Relaxed surfaces of Co7Ir3 (Amm2)

Miller indices refer to the conventional cell with roughly a = 3.6 Å, b = 3.6 Å, c = 18.1 Å. A slab's termination, or an adsorbate's site, needn't be the most stable one. Unless it was free, the lattice is the bulk crystal's, which may come from another functional.

A (115) slab with Cl added as an adsorbate (1 Cl, 70 Co and 30 Ir atoms, net moment 123.8 μB), relaxed in RPBE with the first 60 atoms held:
101
Lattice="10.3768 0 0 -1.2947 11.2181 0 0 0 22.889" pbc="T T F"
Co 2.569 1.347 6.008
Co 7.758 1.347 6.008
Co 0.005 1.351 5.995
Co 5.193 1.351 5.995
Ir 1.292 3.609 5.961
Co 3.877 3.617 5.961
Ir 6.48 3.609 5.961
Co 9.066 3.617 5.961
Co -0.014 5.914 5.977
Ir 2.583 5.891 5.969
Co 5.175 5.914 5.977
Ir 7.772 5.891 5.969
Ir 1.29 8.186 6.015
Co 3.904 8.205 6.046
Ir 6.478 8.186 6.015
Co 9.093 8.205 6.046
Co -0.012 10.402 6.057
Co 2.595 10.398 6.053
Co 5.177 10.402 6.057
Co 7.784 10.398 6.053
Co 1.297 2.068 8.009
Ir 3.893 2.086 8.034
Co 6.485 2.068 8.009
Ir 9.082 2.086 8.034
Co 1.289 11.066 8.019
Co 3.897 11.069 8.019
Co 6.477 11.066 8.019
Co 9.085 11.069 8.019
Ir -0.01 4.4 8.081
Co 2.59 4.391 8.058
Ir 5.178 4.4 8.081
Co 7.778 4.391 8.058
Co 1.295 6.719 8.099
Ir 3.891 6.698 8.118
Co 6.483 6.719 8.099
Ir 9.08 6.698 8.118
Co 0.001 8.926 8.089
Co 2.586 8.94 8.089
Co 5.189 8.926 8.089
Co 7.775 8.94 8.089
Co 3.889 0.583 10.143
Co 9.077 0.583 10.143
Ir 1.295 0.594 10.151
Ir 6.483 0.594 10.151
Co -0.002 2.893 10.19
Ir 2.592 2.901 10.196
Co 5.187 2.893 10.19
Ir 7.781 2.901 10.196
Ir 1.296 5.2 10.235
Co 3.89 5.215 10.246
Ir 6.484 5.2 10.235
Co 9.078 5.215 10.246
Co -0.001 7.446 10.237
Co 2.593 7.435 10.229
Co 5.187 7.446 10.237
Co 7.782 7.435 10.229
Co 1.297 9.573 10.154
Co 3.891 9.573 10.154
Co 6.485 9.573 10.154
Co 9.079 9.573 10.154
Ir -0.01 1.396 12.298
Co 2.59 1.388 12.318
Ir 5.179 1.399 12.298
Co 7.78 1.392 12.324
Ir 9.084 3.703 12.346
Co 1.299 8.074 12.313
Co 3.889 8.068 12.301
Co 6.483 8.08 12.296
Co 9.079 8.075 12.286
Co 0.005 10.291 12.278
Ir 2.599 10.311 12.263
Co 5.192 10.291 12.281
Ir 7.786 10.312 12.267
Co 1.309 3.736 12.396
Ir 3.883 3.702 12.363
Co 6.491 3.727 12.38
Co 0.018 5.935 12.37
Co 5.186 5.935 12.368
Co 2.595 5.958 12.396
Co 7.783 5.956 12.353
Co 6.505 6.617 14.316
Co 9.067 6.611 14.317
Co 2.616 8.848 14.332
Co 7.802 8.809 14.34
Ir 1.286 2.164 14.414
Co 3.882 2.158 14.417
Ir 6.483 2.176 14.419
Co 9.067 2.171 14.422
Co -0.017 4.425 14.381
Co 2.602 4.386 14.421
Co 5.244 4.431 14.38
Co 7.775 4.434 14.362
Co 1.269 6.633 14.388
Co 3.92 6.627 14.393
Ir -0.014 8.839 14.358
Ir 5.204 8.836 14.356
Ir 1.292 11.118 14.421
Co 3.887 11.106 14.398
Ir 6.487 11.123 14.425
Co 9.066 11.106 14.404
Cl 2.578 5.876 16.233

A (115) slab with Cl added as an adsorbate (1 Cl, 70 Co and 30 Ir atoms, net moment 123.7 μB), relaxed in RPBE with the first 60 atoms held:
101
Lattice="10.3768 0 0 -1.2947 11.2181 0 0 0 22.889" pbc="T T F"
Co 2.569 1.347 6.008
Co 7.758 1.347 6.008
Co 0.005 1.351 5.995
Co 5.193 1.351 5.995
Ir 1.292 3.609 5.961
Co 3.877 3.617 5.961
Ir 6.48 3.609 5.961
Co 9.066 3.617 5.961
Co -0.014 5.914 5.977
Ir 2.583 5.891 5.969
Co 5.175 5.914 5.977
Ir 7.772 5.891 5.969
Ir 1.29 8.186 6.015
Co 3.904 8.205 6.046
Ir 6.478 8.186 6.015
Co 9.093 8.205 6.046
Co -0.012 10.402 6.057
Co 2.595 10.398 6.053
Co 5.177 10.402 6.057
Co 7.784 10.398 6.053
Co 1.297 2.068 8.009
Ir 3.893 2.086 8.034
Co 6.485 2.068 8.009
Ir 9.082 2.086 8.034
Co 1.289 11.066 8.019
Co 3.897 11.069 8.019
Co 6.477 11.066 8.019
Co 9.085 11.069 8.019
Ir -0.01 4.4 8.081
Co 2.59 4.391 8.058
Ir 5.178 4.4 8.081
Co 7.778 4.391 8.058
Co 1.295 6.719 8.099
Ir 3.891 6.698 8.118
Co 6.483 6.719 8.099
Ir 9.08 6.698 8.118
Co 0.001 8.926 8.089
Co 2.586 8.94 8.089
Co 5.189 8.926 8.089
Co 7.775 8.94 8.089
Co 3.889 0.583 10.143
Co 9.077 0.583 10.143
Ir 1.295 0.594 10.151
Ir 6.483 0.594 10.151
Co -0.002 2.893 10.19
Ir 2.592 2.901 10.196
Co 5.187 2.893 10.19
Ir 7.781 2.901 10.196
Ir 1.296 5.2 10.235
Co 3.89 5.215 10.246
Ir 6.484 5.2 10.235
Co 9.078 5.215 10.246
Co -0.001 7.446 10.237
Co 2.593 7.435 10.229
Co 5.187 7.446 10.237
Co 7.782 7.435 10.229
Co 1.297 9.573 10.154
Co 3.891 9.573 10.154
Co 6.485 9.573 10.154
Co 9.079 9.573 10.154
Ir -0.008 1.397 12.301
Co 2.591 1.393 12.32
Ir 5.181 1.401 12.298
Co 7.783 1.388 12.319
Ir 9.084 3.7 12.344
Co 1.295 8.082 12.299
Co 3.89 8.07 12.287
Co 6.483 8.081 12.292
Co 9.081 8.074 12.292
Co 0.004 10.289 12.281
Ir 2.599 10.312 12.261
Co 5.192 10.291 12.279
Ir 7.785 10.314 12.263
Co 1.311 3.73 12.392
Ir 3.893 3.705 12.372
Co 6.488 3.728 12.383
Co 0.009 5.931 12.351
Co 5.188 5.933 12.388
Co 2.603 5.955 12.388
Co 7.783 5.953 12.353
Co 1.271 6.623 14.308
Co 6.536 6.629 14.308
Co 9.074 6.605 14.318
Co 2.613 8.812 14.33
Co 7.808 8.812 14.337
Co 3.881 2.124 14.407
Ir 1.289 2.164 14.416
Ir 6.486 2.169 14.412
Co 9.068 2.178 14.421
Co 0.009 4.441 14.383
Co 2.563 4.42 14.425
Co 7.773 4.429 14.36
Co 3.887 6.631 14.388
Ir -0.004 8.83 14.365
Ir 5.203 8.837 14.35
Ir 1.292 11.108 14.417
Co 3.885 11.094 14.395
Ir 6.489 11.121 14.423
Co 9.069 11.104 14.399
Co 5.225 4.437 14.456
Cl 3.833 5.196 16.273

A (115) slab with Cl added as an adsorbate (1 Cl, 70 Co and 30 Ir atoms, net moment 125.8 μB), relaxed in RPBE with the first 60 atoms held:
101
Lattice="10.3768 0 0 -1.2947 11.2181 0 0 0 22.889" pbc="T T F"
Ir 1.291 2.185 5.962
Co 3.88 2.178 5.96
Ir 6.479 2.185 5.962
Co 9.069 2.178 5.96
Co 2.578 4.439 6.011
Co 7.766 4.439 6.011
Co 0.018 4.452 5.993
Co 5.206 4.452 5.993
Ir 0.002 8.827 6.021
Co 2.613 8.807 6.046
Ir 5.191 8.827 6.021
Co 7.802 8.807 6.046
Ir 1.291 11.126 5.966
Co 3.883 11.1 5.984
Ir 6.479 11.126 5.966
Co 9.071 11.1 5.984
Co 1.309 6.616 6.059
Co 3.885 6.609 6.058
Co 6.498 6.616 6.059
Co 9.074 6.609 6.058
Co 1.299 3.729 8.008
Ir 3.893 3.704 8.032
Co 6.487 3.729 8.008
Ir 9.082 3.704 8.032
Co 0.008 5.938 8.024
Co 5.196 5.938 8.024
Co 2.593 5.954 8.023
Co 7.781 5.954 8.023
Ir -0.009 1.402 8.085
Co 2.592 1.395 8.06
Ir 5.179 1.402 8.085
Co 7.78 1.395 8.06
Co 1.295 8.083 8.087
Co 3.893 8.077 8.095
Co 6.484 8.083 8.087
Co 9.082 8.077 8.095
Co 0.003 10.298 8.1
Ir 2.598 10.312 8.119
Co 5.192 10.298 8.1
Ir 7.786 10.312 8.119
Co 3.89 5.215 10.143
Co 9.078 5.215 10.143
Ir 1.295 0.594 10.238
Co 3.889 0.583 10.246
Ir 6.483 0.594 10.238
Co 9.077 0.583 10.246
Co -0.002 2.893 10.198
Ir 2.592 2.901 10.193
Co 5.187 2.893 10.198
Ir 7.781 2.901 10.193
Ir 1.296 5.2 10.154
Ir 6.484 5.2 10.154
Co -0.001 7.446 10.152
Co 2.593 7.435 10.16
Co 5.187 7.446 10.152
Co 7.782 7.435 10.16
Co 1.297 9.573 10.235
Co 3.891 9.573 10.234
Co 6.485 9.573 10.235
Co 9.079 9.573 10.234
Ir 3.895 2.086 12.345
Ir -0.011 4.407 12.301
Co 2.594 4.396 12.322
Ir 5.179 4.404 12.306
Co 7.777 4.39 12.323
Co 1.295 6.723 12.283
Ir 3.891 6.7 12.27
Co 6.485 6.727 12.278
Ir 9.078 6.701 12.266
Co -0.004 8.934 12.306
Co 2.589 8.942 12.294
Co 5.189 8.929 12.294
Co 7.78 8.951 12.308
Co 1.292 2.065 12.382
Co 6.494 2.066 12.385
Ir 9.095 2.088 12.361
Co 1.28 11.066 12.381
Co 3.898 11.072 12.356
Co 6.49 11.066 12.376
Co 9.083 11.067 12.4
Co 3.905 8.206 14.34
Co 9.095 8.165 14.333
Co 2.603 10.396 14.324
Co 5.172 10.4 14.321
Co 5.191 1.346 14.388
Co -0.008 1.403 14.444
Co 2.613 1.379 14.364
Co 7.721 1.365 14.367
Ir 1.298 3.627 14.41
Co 3.882 3.624 14.421
Ir 6.476 3.616 14.425
Co 9.065 3.633 14.421
Co -0.011 5.913 14.408
Ir 2.591 5.893 14.425
Co 5.171 5.906 14.408
Ir 7.769 5.891 14.414
Ir 1.303 8.175 14.361
Ir 6.466 8.174 14.364
Co 0.025 10.387 14.393
Co 7.75 10.38 14.402
Cl -1.281 11.113 16.254

A (115) slab with Cl added as an adsorbate (1 Cl, 70 Co and 30 Ir atoms, net moment 125.8 μB), relaxed in RPBE with the first 60 atoms held:
101
Lattice="10.3768 0 0 -1.2947 11.2181 0 0 0 22.889" pbc="T T F"
Co 2.569 1.347 6.008
Co 7.758 1.347 6.008
Co 0.005 1.351 5.995
Co 5.193 1.351 5.995
Ir 1.292 3.609 5.961
Co 3.877 3.617 5.961
Ir 6.48 3.609 5.961
Co 9.066 3.617 5.961
Co -0.014 5.914 5.977
Ir 2.583 5.891 5.969
Co 5.175 5.914 5.977
Ir 7.772 5.891 5.969
Ir 1.29 8.186 6.015
Co 3.904 8.205 6.046
Ir 6.478 8.186 6.015
Co 9.093 8.205 6.046
Co -0.012 10.402 6.057
Co 2.595 10.398 6.053
Co 5.177 10.402 6.057
Co 7.784 10.398 6.053
Co 1.297 2.068 8.009
Ir 3.893 2.086 8.034
Co 6.485 2.068 8.009
Ir 9.082 2.086 8.034
Co 1.289 11.066 8.019
Co 3.897 11.069 8.019
Co 6.477 11.066 8.019
Co 9.085 11.069 8.019
Ir -0.01 4.4 8.081
Co 2.59 4.391 8.058
Ir 5.178 4.4 8.081
Co 7.778 4.391 8.058
Co 1.295 6.719 8.099
Ir 3.891 6.698 8.118
Co 6.483 6.719 8.099
Ir 9.08 6.698 8.118
Co 0.001 8.926 8.089
Co 2.586 8.94 8.089
Co 5.189 8.926 8.089
Co 7.775 8.94 8.089
Co 3.889 0.583 10.143
Co 9.077 0.583 10.143
Ir 1.295 0.594 10.151
Ir 6.483 0.594 10.151
Co -0.002 2.893 10.19
Ir 2.592 2.901 10.196
Co 5.187 2.893 10.19
Ir 7.781 2.901 10.196
Ir 1.296 5.2 10.235
Co 3.89 5.215 10.246
Ir 6.484 5.2 10.235
Co 9.078 5.215 10.246
Co -0.001 7.446 10.237
Co 2.593 7.435 10.229
Co 5.187 7.446 10.237
Co 7.782 7.435 10.229
Co 1.297 9.573 10.154
Co 3.891 9.573 10.154
Co 6.485 9.573 10.154
Co 9.079 9.573 10.154
Ir -0.005 1.395 12.297
Co 2.595 1.397 12.326
Ir 5.171 1.401 12.319
Co 7.78 1.388 12.322
Ir 9.083 3.701 12.346
Co 1.294 8.079 12.299
Co 3.894 8.076 12.289
Co 6.485 8.08 12.295
Co 9.083 8.074 12.293
Co 0.005 10.288 12.282
Ir 2.599 10.309 12.263
Co 5.19 10.291 12.284
Ir 7.787 10.307 12.262
Co 1.313 3.734 12.402
Ir 3.893 3.703 12.365
Co 6.48 3.723 12.382
Co 0.008 5.934 12.355
Co 2.598 5.946 12.368
Co 5.195 5.927 12.371
Co 7.784 5.952 12.359
Co 1.301 6.621 14.319
Co 3.883 6.643 14.316
Co 6.509 6.617 14.319
Co 9.076 6.605 14.325
Co 2.613 8.811 14.34
Co 7.807 8.803 14.341
Ir 1.262 2.156 14.41
Ir 6.526 2.161 14.413
Co 9.076 2.175 14.419
Co 7.783 4.43 14.364
Co 0.009 4.45 14.388
Co 2.54 4.464 14.424
Co 5.245 4.473 14.44
Ir 0 8.826 14.368
Ir 5.2 8.827 14.365
Ir 1.295 11.113 14.414
Co 3.887 11.09 14.405
Ir 6.492 11.108 14.422
Co 9.07 11.09 14.399
Co 3.896 2.148 14.49
Cl 3.861 3.803 16.267

A (115) slab with CO added as an adsorbate (1 C, 70 Co, 30 Ir and 1 O atoms, net moment 128.3 μB), relaxed in RPBE with the first 60 atoms held:
102
Lattice="10.3768 0 0 -1.2947 11.2181 0 0 0 22.889" pbc="T T F"
Co 2.569 1.347 6.008
Co 7.758 1.347 6.008
Co 0.005 1.351 5.995
Co 5.193 1.351 5.995
Ir 1.292 3.609 5.961
Co 3.877 3.617 5.961
Ir 6.48 3.609 5.961
Co 9.066 3.617 5.961
Co -0.014 5.914 5.977
Ir 2.583 5.891 5.969
Co 5.175 5.914 5.977
Ir 7.772 5.891 5.969
Ir 1.29 8.186 6.015
Co 3.904 8.205 6.046
Ir 6.478 8.186 6.015
Co 9.093 8.205 6.046
Co -0.012 10.402 6.057
Co 2.595 10.398 6.053
Co 5.177 10.402 6.057
Co 7.784 10.398 6.053
Co 1.297 2.068 8.009
Ir 3.893 2.086 8.034
Co 6.485 2.068 8.009
Ir 9.082 2.086 8.034
Co 1.289 11.066 8.019
Co 3.897 11.069 8.019
Co 6.477 11.066 8.019
Co 9.085 11.069 8.019
Ir -0.01 4.4 8.081
Co 2.59 4.391 8.058
Ir 5.178 4.4 8.081
Co 7.778 4.391 8.058
Co 1.295 6.719 8.099
Ir 3.891 6.698 8.118
Co 6.483 6.719 8.099
Ir 9.08 6.698 8.118
Co 0.001 8.926 8.089
Co 2.586 8.94 8.089
Co 5.189 8.926 8.089
Co 7.775 8.94 8.089
Co 3.889 0.583 10.143
Co 9.077 0.583 10.143
Ir 1.295 0.594 10.151
Ir 6.483 0.594 10.151
Co -0.002 2.893 10.19
Ir 2.592 2.901 10.196
Co 5.187 2.893 10.19
Ir 7.781 2.901 10.196
Ir 1.296 5.2 10.235
Co 3.89 5.215 10.246
Ir 6.484 5.2 10.235
Co 9.078 5.215 10.246
Co -0.001 7.446 10.237
Co 2.593 7.435 10.229
Co 5.187 7.446 10.237
Co 7.782 7.435 10.229
Co 1.297 9.573 10.154
Co 3.891 9.573 10.154
Co 6.485 9.573 10.154
Co 9.079 9.573 10.154
Ir 0.022 1.42 12.324
Co 2.585 1.4 12.336
Ir 5.17 1.404 12.307
Co 7.793 1.395 12.333
Co 1.295 8.082 12.296
Co 3.892 8.079 12.292
Co 6.485 8.087 12.301
Co 9.078 8.079 12.289
Co 0.002 10.3 12.277
Ir 2.594 10.313 12.267
Co 5.191 10.299 12.289
Ir 7.792 10.32 12.276
Co 1.295 3.725 12.388
Ir 3.883 3.703 12.358
Co 6.484 3.725 12.372
Ir 9.087 3.699 12.352
Co 0.006 5.938 12.358
Co 5.196 5.939 12.36
Co 2.593 5.954 12.362
Co 7.779 5.954 12.361
Co 1.31 6.624 14.322
Co 3.888 6.61 14.327
Co 6.497 6.617 14.327
Co 9.066 6.613 14.326
Co 2.614 8.804 14.34
Co 7.799 8.804 14.347
Co 3.894 2.168 14.423
Ir 6.479 2.184 14.421
Co 9.045 2.175 14.418
Co 7.761 4.44 14.366
Co 0.006 4.486 14.385
Co 2.581 4.463 14.374
Co 5.211 4.452 14.386
Ir -0.003 8.823 14.359
Ir 5.189 8.824 14.368
Ir 1.306 11.099 14.405
Co 3.888 11.095 14.402
Ir 6.476 11.12 14.422
Co 9.07 11.083 14.393
Ir 1.276 2.185 14.666
C 1.341 2.365 16.514
O 1.356 2.46 17.675

A (113) slab (35 Co and 15 Ir atoms, net moment 78.1 μB), relaxed in r2SCAN with the first 18 atoms held:
50
Lattice="5.1546 0 0 1.3069 9.887 0 0 0 25.6574" pbc="T T F"
Ir 1.258 2.337 10.898
Co 3.836 2.32 10.891
Co 2.541 0.178 11.381
Co 5.118 0.177 11.38
Co 2.553 8.024 11.914
Co 5.13 8.001 11.904
Ir 3.836 5.847 12.389
Co 1.258 5.871 12.4
Co 2.541 3.586 12.829
Ir 5.118 3.593 12.832
Co 1.246 1.312 13.263
Ir 3.823 1.329 13.27
Co 1.258 9.058 13.753
Co 3.836 9.056 13.753
Co 2.541 6.993 14.276
Co 5.118 7.017 14.286
Ir 1.246 4.839 14.761
Co 3.823 4.864 14.772
Co 1.221 0.059 7.383
Co 3.843 0.065 7.385
Ir 3.829 7.826 7.668
Co 1.265 7.866 7.709
Co 2.551 5.618 8.112
Ir 5.137 5.592 8.093
Ir 3.851 3.36 8.545
Co 1.259 3.401 8.551
Co 2.533 1.229 8.987
Co 5.124 1.232 9.006
Co 2.561 8.996 9.53
Co 5.122 9.02 9.526
Ir 1.272 6.842 9.995
Co 3.863 6.845 9.985
Ir 2.558 4.587 10.442
Co 5.127 4.575 10.425
Ir 2.537 2.602 15.22
Co 5.107 2.596 15.242
Ir 1.254 0.333 15.664
Co 3.837 0.339 15.672
Co 3.824 8.049 16.138
Co 1.239 8.066 16.127
Co 5.118 5.942 16.66
Co 2.534 5.953 16.653
Co 1.235 3.776 17.114
Ir 3.823 3.811 17.129
Co 2.519 1.555 17.548
Ir 5.098 1.586 17.572
Co 2.542 9.2 17.954
Ir 5.1 9.234 17.981
Co 1.276 7.132 18.268
Co 3.821 7.087 18.279

A (117) slab (42 Co and 18 Ir atoms, net moment 94.1 μB), relaxed in r2SCAN with the first 24 atoms held:
60
Lattice="5.1546 0 0 1.3312 12.8131 0 0 0 24.8792" pbc="T T F"
Co 3.872 12.47 10.392
Ir 6.449 12.475 10.398
Co 1.258 1.939 10.84
Ir 3.836 1.92 10.821
Co 2.553 4.118 11.186
Co 5.13 4.1 11.168
Co 1.27 6.21 11.445
Co 3.848 6.212 11.446
Ir 2.565 8.395 11.797
Co 5.142 8.383 11.784
Co 1.283 10.655 12.222
Ir 3.86 10.661 12.228
Ir 1.246 0.105 12.651
Co 3.823 0.124 12.67
Co 2.541 2.286 12.998
Co 5.118 2.304 13.016
Co 1.258 4.397 13.277
Co 3.836 4.396 13.275
Co 2.553 6.568 13.614
Ir 5.13 6.581 13.627
Ir 1.27 8.847 14.058
Co 3.848 8.841 14.053
Co 2.565 11.123 14.5
Ir 5.142 11.104 14.481
Ir 3.856 5.615 7.266
Co 1.28 5.655 7.314
Co 2.562 7.711 7.631
Co 5.144 7.714 7.634
Co 1.287 9.832 7.875
Co 3.842 9.822 7.886
Ir 2.589 12.034 8.203
Co 5.16 12.083 8.206
Ir 2.524 1.465 8.601
Co 5.101 1.504 8.607
Ir 1.236 3.708 8.919
Co 3.828 3.765 8.973
Co 2.554 5.895 9.371
Co 5.132 5.921 9.381
Co 1.283 8.026 9.62
Co 3.835 8.039 9.626
Co 2.561 10.196 9.939
Ir 5.14 10.228 9.956
Co 5.118 0.457 14.846
Co 2.522 0.48 14.855
Co 1.241 2.574 15.107
Co 3.831 2.572 15.092
Ir 2.556 4.766 15.43
Co 5.123 4.744 15.466
Co 1.25 6.991 15.965
Ir 3.847 7.058 15.96
Co 5.121 9.259 16.225
Ir 2.555 9.289 16.253
Co 1.282 11.497 16.58
Co 3.825 11.487 16.557
Co 1.253 0.781 16.858
Co 3.806 0.761 16.851
Co 2.535 2.908 17.176
Ir 5.096 2.892 17.237
Ir 1.262 5.084 17.647
Co 3.839 5.086 17.596

A (119) slab (49 Co and 21 Ir atoms, net moment 109.7 μB), relaxed in r2SCAN with the first 26 atoms held:
70
Lattice="5.1546 0 0 -1.234 14.7416 0 0 0 25.2072" pbc="T T F"
Co 1.295 8.777 10.61
Co 3.872 8.778 10.611
Ir 1.27 2.57 11.048
Co 3.848 2.586 11.069
Co 0.012 10.891 11.216
Ir 2.589 10.902 11.23
Co -0.012 4.706 11.683
Co 2.565 4.69 11.663
Co 1.307 13.091 11.933
Ir 3.884 13.096 11.939
Co 3.86 6.75 12.2
Co 1.283 6.751 12.202
Ir 3.836 0.542 12.639
Co 1.258 0.559 12.66
Ir 0 8.874 12.821
Co 2.577 8.863 12.807
Co -0.024 2.662 13.254
Co 2.553 2.678 13.274
Ir 1.295 11.069 13.53
Co 3.872 11.064 13.524
Co 1.27 4.722 13.791
Co 3.848 4.723 13.793
Ir 0.012 13.256 14.23
Co 2.589 13.273 14.251
Co -0.012 6.836 14.398
Ir 2.565 6.847 14.412
Co 0.012 4.557 7.299
Ir 2.592 4.576 7.251
Co 1.344 12.897 7.549
Co 3.867 12.919 7.565
Ir 1.265 6.695 7.922
Co 3.864 6.68 8
Ir 3.833 0.258 8.118
Co 1.247 0.262 8.157
Co 2.584 8.733 8.576
Co -0.013 8.77 8.584
Ir -0.016 2.409 8.681
Co 2.536 2.48 8.676
Co 1.295 10.798 9.012
Co 3.851 10.821 8.991
Co 1.284 4.643 9.454
Ir 3.868 4.606 9.488
Ir 0.024 12.912 9.637
Co 2.591 12.919 9.63
Co 0 6.723 10.093
Co 2.554 6.728 10.102
Ir 2.54 0.4 10.356
Co 5.118 0.393 10.352
Co 2.547 0.641 14.82
Co -0.032 0.673 14.848
Co 1.28 9.007 15.129
Ir 3.859 9.028 15.113
Co 1.266 2.726 15.356
Co 3.834 2.72 15.362
Co -0.009 11.24 15.837
Ir 2.571 11.242 15.833
Co 2.569 4.789 16.033
Ir -0.024 4.821 16.071
Co 3.876 13.344 16.439
Co 1.283 13.356 16.466
Co 3.84 6.958 16.646
Ir 1.27 6.998 16.682
Co 1.254 0.701 16.857
Co 3.829 0.691 16.855
Ir -0.007 9.144 17.349
Co 2.565 9.143 17.307
Co -0.037 2.695 17.439
Ir 2.544 2.727 17.484
Co 1.26 11.235 17.9
Co 3.891 11.249 17.917

A (215) slab (49 Co and 21 Ir atoms, net moment 110.2 μB), relaxed in r2SCAN with the first 30 atoms held:
70
Lattice="8.1385 0 0 0.0154 9.973 0 0 0 24.0905" pbc="T T F"
Co 2.475 7.179 10.139
Co 7.349 1.022 10.217
Ir 5.725 3.015 10.217
Ir 4.1 5.083 10.184
Co 0.851 9.139 10.155
Co 6.545 5.425 10.925
Ir 4.92 7.497 10.891
Co 3.295 9.471 10.9
Co 1.655 1.379 10.951
Co 0.031 3.324 10.973
Co 7.365 7.847 11.628
Co 5.74 9.806 11.644
Co 4.1 1.69 11.706
Ir 2.475 3.683 11.707
Ir 0.851 5.751 11.674
Co 0.031 0.166 12.389
Co 6.545 2.047 12.44
Co 3.295 6.093 12.415
Ir 1.671 8.165 12.38
Co 4.92 3.992 12.462
Co 2.475 0.501 13.133
Co 4.115 8.515 13.118
Co 0.851 2.357 13.195
Ir 7.365 4.351 13.196
Ir 5.74 6.419 13.163
Co 4.92 0.834 13.879
Co 3.295 2.715 13.93
Co 0.046 6.761 13.904
Ir 6.56 8.833 13.87
Co 1.671 4.66 13.952
Ir 4.136 1.7 7.33
Ir 2.497 3.783 7.288
Co 0.896 5.792 7.295
Co 7.463 7.922 7.343
Co 5.804 9.749 7.397
Co 4.906 4.029 7.992
Ir 3.293 6.146 7.974
Co 0.024 0.083 8.095
Co 6.526 1.989 8.071
Co 1.676 8.133 8.06
Ir 7.333 4.41 8.629
Co 5.746 6.499 8.588
Co 4.119 8.48 8.648
Co 2.502 0.397 8.721
Ir 0.842 2.357 8.679
Co 1.643 4.751 9.432
Ir 8.147 6.798 9.405
Co 6.523 8.791 9.421
Co 4.902 0.712 9.475
Co 3.274 2.671 9.458
Co 7.366 1.162 14.611
Co 0.854 9.158 14.617
Co 5.758 3.031 14.663
Ir 4.143 5.047 14.707
Ir 2.507 7.098 14.666
Co 1.644 1.459 15.37
Co 0.033 3.363 15.442
Ir 3.315 9.499 15.389
Co 6.546 5.341 15.493
Co 4.916 7.445 15.474
Co 4.107 1.803 16.003
Co 2.474 3.687 16.042
Co 5.744 9.838 16.025
Ir 0.84 5.694 16.116
Ir 7.367 7.747 16.121
Ir 0.007 0.181 16.743
Co 6.481 2.083 16.691
Co 4.865 3.922 16.746
Co 3.219 5.961 16.822
Co 1.651 8.108 16.792

A (102) slab (28 Co and 12 Ir atoms, net moment 61.8 μB), relaxed in r2SCAN with the first 14 atoms held:
40
Lattice="3.6362 0 0 1.8181 9.8059 0 0 0 27.4753" pbc="T T F"
Ir 1.818 5.991 11.527
Co 3.636 1.867 11.84
Ir 3.636 7.755 12.236
Ir 1.818 3.535 12.51
Co 1.818 9.442 12.913
Co 3.636 5.303 13.219
Co 1.818 1.184 13.535
Co 1.818 7.099 13.941
Co 3.636 2.838 14.198
Co 3.636 8.738 14.599
Ir 1.818 4.629 14.918
Co 3.636 0.506 15.23
Ir 3.636 6.394 15.626
Ir 1.818 2.174 15.9
Co 3.636 0.096 7.31
Co 3.636 5.669 7.586
Co 1.818 1.683 7.989
Ir 1.818 7.371 8.151
Co 3.636 3.211 8.557
Ir 3.636 9.119 8.777
Ir 1.818 4.874 9.079
Co 3.636 0.997 9.58
Co 3.636 6.713 9.805
Co 1.818 2.567 10.197
Co 1.818 8.437 10.529
Co 3.636 4.224 10.83
Co 1.818 0.279 11.196
Co 1.818 8.08 16.29
Co 3.636 3.941 16.634
Co 3.636 9.632 16.911
Co 1.818 5.672 17.333
Co 3.636 1.458 17.61
Co 3.636 7.363 17.936
Ir 1.818 3.271 18.355
Co 1.818 8.961 18.602
Ir 3.636 5.025 19.013
Ir 1.818 0.791 19.255
Co 1.818 6.717 19.512
Co 3.636 2.49 19.879
Co 3.636 8.28 20.076

A (215) slab (49 Co and 21 Ir atoms, net moment 110.1 μB), relaxed in r2SCAN with the first 30 atoms held:
70
Lattice="8.1385 0 0 0.0154 9.973 0 0 0 24.0723" pbc="T T F"
Co 0.031 0.166 10.148
Ir 1.671 8.165 10.139
Co 6.545 2.047 10.199
Co 4.92 3.992 10.221
Co 3.295 6.093 10.174
Co 2.475 0.501 10.892
Ir 5.74 6.419 10.922
Co 4.115 8.515 10.876
Co 0.851 2.357 10.954
Ir 7.365 4.351 10.955
Co 4.92 0.834 11.637
Ir 6.56 8.833 11.628
Co 3.295 2.715 11.688
Co 1.671 4.66 11.71
Co 0.046 6.761 11.663
Co 7.365 1.169 12.381
Co 5.74 3.025 12.443
Ir 4.115 5.019 12.444
Ir 2.491 7.087 12.411
Co 0.866 9.183 12.366
Co 1.671 1.502 13.127
Ir 3.311 9.5 13.118
Co 0.046 3.383 13.178
Co 6.56 5.328 13.2
Co 4.935 7.428 13.152
Co 4.115 1.837 13.871
Co 2.491 3.693 13.933
Ir 0.866 5.687 13.933
Ir 7.38 7.755 13.9
Co 5.755 9.851 13.855
Ir 0.097 6.893 7.242
Co 1.709 4.805 7.276
Co 4.994 0.752 7.409
Co 3.341 2.678 7.363
Co 6.626 8.857 7.358
Ir 5.765 3.047 8.01
Ir 4.116 5.095 7.981
Co 2.493 7.133 7.981
Co 0.843 9.141 8.018
Co 7.381 1.067 8.089
Co 6.587 5.437 8.602
Ir 4.923 7.502 8.599
Co 1.662 1.397 8.724
Co 0.049 3.332 8.684
Co 3.309 9.492 8.665
Ir 2.458 3.673 9.45
Ir 0.843 5.74 9.415
Co 7.358 7.829 9.404
Co 5.759 9.808 9.434
Co 4.127 1.701 9.474
Ir 0.059 0.209 14.616
Co 6.563 2.169 14.61
Co 4.929 4.061 14.639
Co 3.33 6.011 14.66
Co 1.695 8.107 14.667
Co 2.449 0.509 15.411
Co 0.87 2.495 15.359
Co 7.378 4.346 15.409
Ir 5.764 6.343 15.481
Ir 4.138 8.426 15.451
Ir 4.933 0.839 16.047
Co 3.297 2.792 15.987
Co 1.712 4.72 16.04
Co 0.082 6.745 16.101
Co 6.579 8.789 16.081
Co 7.335 1.176 16.729
Co 5.675 3.135 16.668
Co 4.034 4.993 16.721
Ir 2.484 6.994 16.802
Ir 0.83 9.043 16.819
